Relaxed structures from a DFT study of Cl on O's site in a stack of amorphous Al2O3 between Mo(110) electrodes

They can include metastable forms and reference structures, such as a clean host or a free molecule. Learned potentials proposed many of the starting structures, and made any amorphous part.

A periodic cell (Al66Mo80O99), relaxed in r2SCAN:
245
Lattice="10.3305 0 0 -0.961 10.8722 0 0.2817 -0.5914 27.2371" pbc="T T T"
Mo 1.247 0.74 0.007
Mo 8.924 1.436 0.049
Mo 8.718 4.206 0.021
Mo 0.8 6.166 0.03
Mo 5.457 10.566 0.032
Mo 3.63 2.829 0.051
Mo 6.098 4.982 0.072
Mo 8.536 6.878 0.052
Mo 2.465 1.836 2.134
Mo 4.867 3.903 2.148
Mo 7.009 8.66 2.116
Mo 4.362 9.335 2.138
Mo 1.75 9.976 2.125
Mo 7.752 0.508 2.174
Mo 5.086 1.189 2.155
Mo -0.153 2.518 2.168
Mo 7.501 3.189 2.183
Mo 2.241 4.547 2.158
Mo -0.365 5.19 2.177
Mo 7.275 5.955 2.184
Mo 4.613 6.606 2.181
Mo 1.983 7.24 2.164
Mo -0.65 7.93 2.178
Mo -0.873 10.657 2.174
Mo 3.919 0.148 4.368
Mo 1.288 0.799 4.384
Mo 8.961 1.496 4.388
Mo 6.309 2.203 4.384
Mo 3.674 2.856 4.371
Mo 1.046 3.522 4.368
Mo 8.714 4.233 4.388
Mo 6.067 4.909 4.405
Mo 3.436 5.568 4.397
Mo 0.795 6.257 4.381
Mo 8.475 6.95 4.352
Mo 5.824 7.628 4.402
Mo 3.197 8.3 4.391
Mo 0.578 8.961 4.405
Mo 8.235 9.654 4.396
Mo 5.596 10.335 4.369
Mo 7.769 0.508 6.613
Mo 5.14 1.139 6.575
Mo 2.499 1.837 6.594
Mo -0.17 2.557 6.568
Mo 7.564 3.208 6.62
Mo 2.257 4.56 6.583
Mo -0.4 5.24 6.555
Mo 7.276 5.937 6.622
Mo 4.617 6.648 6.646
Mo -0.645 7.957 6.634
Mo 7.025 8.676 6.593
Mo 4.393 9.335 6.622
Mo 1.783 9.948 6.626
Mo -0.871 10.687 6.597
Mo 4.883 3.902 6.666
Mo 2.016 7.243 6.659
Mo 1.361 0.719 8.684
Mo 9.154 1.494 8.738
Mo 3.75 2.745 8.722
Mo 0.993 3.676 8.748
Mo 6.063 5.011 8.749
Mo 8.5 6.961 8.686
Mo 3.922 0.137 8.845
Mo 8.712 4.297 8.838
Mo 0.781 6.281 8.767
Mo 5.796 7.593 8.796
Mo 0.54 9.023 8.802
Mo 5.617 10.411 8.789
Mo 6.346 2.241 8.925
Mo 3.2 8.227 8.859
Mo 8.279 9.696 8.903
Mo 3.499 5.391 9.109
O 7.105 3.86 10.026
O 9.829 3.033 10.096
O 2.517 3.733 10.07
O 1.492 7.759 10.286
O 4.442 7.97 10.664
Al 7.78 0.617 10.806
O 4.033 -0.004 11.089
Al 4.464 9.685 11.118
Al 5.015 1.596 11.164
O 3.908 5.303 11.209
Al 8.177 8.247 11.206
Al -0.794 10.609 11.163
Al 5.177 6.524 11.394
O 0.819 1.316 11.781
O 6.911 7.146 11.842
O 3.52 2.217 11.917
Al 10.069 2.871 11.875
Al 2.907 3.889 11.878
Al 0.981 8.172 11.944
Al 2.528 0.665 12.033
O 0.692 9.883 11.952
O 8.455 1.693 12.108
O 9.668 7.449 12.123
O 9.014 4.423 12.241
O 8.278 9.816 12.274
O 1.186 3.86 12.489
O 5.87 1.043 12.766
O 4.151 9.395 12.896
Al 9.436 5.958 12.973
O 4.935 6.785 13.227
O 6.283 3.42 13.423
O 1.95 7.693 13.429
Al 7.381 1.744 13.541
Al 7.8 4.198 13.475
O 3.339 4.165 13.646
Al 6.656 7.125 13.61
Al 3.715 7.939 13.734
Al 4.817 0.055 13.773
O 3.045 0.288 13.76
O 7.859 5.866 14.011
Al 7.967 9.955 14.012
Al 1.615 4.377 14.226
O 0.307 5.761 14.191
O 8.602 2.916 14.377
Al 4.833 3.709 14.416
O 7.108 8.53 14.414
O 7.796 0.366 14.604
O 9.492 10.464 14.9
Al 1.903 -0.154 15.038
Al 1.274 6.977 15.052
O 0.861 3.192 15.283
O 4.376 10.436 15.348
O 4.71 2.299 15.401
O 5.291 5.182 15.404
O 2.389 5.655 15.471
O 3.845 7.869 15.516
O 1.632 9.25 15.812
Al 9.45 3.301 15.911
Al 6.941 -0.176 16.129
Al 3.945 6.17 16.055
O 2.054 1.154 16.211
Al 9.877 -0.06 16.586
Al 3.719 1.603 16.613
O 7.835 3.922 16.563
Al 6.65 5.228 16.566
Al 3.515 9.417 16.605
O 0.409 7.083 16.656
O 7.485 9.832 16.724
O 9.737 1.713 16.928
Al 1.328 2.682 17.076
O 6.799 6.82 17.192
O 6.822 1.163 17.308
O 0.158 4.123 17.328
Al 0.806 8.651 17.392
O 5.198 9.469 17.529
O 4.223 0.223 17.555
O -0.242 10.06 17.597
O 3.068 2.851 17.741
Al 6.742 8.484 17.675
O 4.064 6.265 17.764
Al 6.818 2.849 17.852
O 5.783 4.29 17.851
Al 0.383 5.74 17.897
O 2.575 8.665 18.064
Al 5.714 0.242 18.629
Al 9.486 1.888 18.731
O 8.212 3.083 19.025
Al 5.215 5.537 18.999
O 1.72 6.197 18.974
Al 3.213 7.217 19.02
O 0.803 2.31 19.123
O 9.347 0.226 19.203
O 5.544 2.124 19.221
O 9.536 5.916 19.205
O 0.293 8.406 19.17
Al 3.946 2.942 19.277
O 7.313 8.547 19.358
Al -0.566 9.941 19.456
Al 2.19 9.659 19.626
Al 8.376 4.735 19.72
O 4.893 7.167 19.837
O 3.897 4.593 19.883
O 3.763 10.252 19.936
O 1.875 -0.078 20.046
O 6.916 0.271 20.047
O 6.695 5.254 20.079
Al 0.748 7.009 20.29
Al 7.391 10.125 20.409
Al 1.561 1.598 20.544
O 2.308 8.161 20.569
O 3.242 2.095 20.693
Al 6.418 7.623 20.682
Al 6.509 1.831 20.93
O 9.037 9.827 21.167
O 9.068 4.55 21.377
Al 4.717 10.064 21.415
Al 3.181 5.018 21.46
O 6.272 9.184 21.505
O 8.101 1.955 21.565
O 5.63 3.275 21.607
O -0.387 7.442 21.622
O 1.88 6.135 21.665
Al 6.163 4.961 21.947
O 0.561 2.026 21.987
O 7.257 6.604 21.98
Al 9.327 2.95 22.147
O 5.387 0.839 22.156
O 4.587 5.816 22.159
Al 8.966 6.134 22.171
Al 4.179 2.414 22.262
Al 2.596 7.716 22.357
O 3.873 8.941 22.49
O 2.903 3.709 22.591
Al -0.468 9.053 22.597
O 1.365 -0.294 23.435
O 1.192 8.296 23.476
O 8.374 8.874 23.641
Al 0.668 1.301 23.684
O 9.249 3.492 23.814
O 6.151 4.706 23.775
O 8.904 6.146 23.909
O 4.369 2.162 24.023
Al 4.761 5.971 23.971
O 5.827 7.403 24.016
O 5.732 10.224 23.976
Al 5.475 0.701 24.097
O 9.279 0.947 24.063
O 3.296 7.128 24.062
Al 7.575 7.324 24.157
Al 4.586 8.771 24.196
Al 7.464 10.282 24.237
Al 2.349 3.931 24.296
O 1.144 5.294 24.432
O 6.711 1.956 24.704
O 1.462 2.474 24.729
Al 1.492 9.804 24.72
O 3.293 10.236 24.679
Al 5.46 3.406 24.87
O 3.887 4.65 24.905
Al 9.726 4.876 24.919
Al 1.648 7.014 24.881
Al 8.449 2.356 24.982
O 7.733 7.452 25.945
O 4.914 8.475 26.015
O 7.49 10.163 25.991
Mo 4.144 -0.356 27.081
Mo 6.544 1.714 27.143
Mo 1.262 2.821 27.052
Mo 3.732 5.006 27.117
Mo 0.86 8.403 27.123
Mo 6.073 7.047 27.188
Mo 3.456 7.622 27.229
Mo 8.574 8.964 27.223
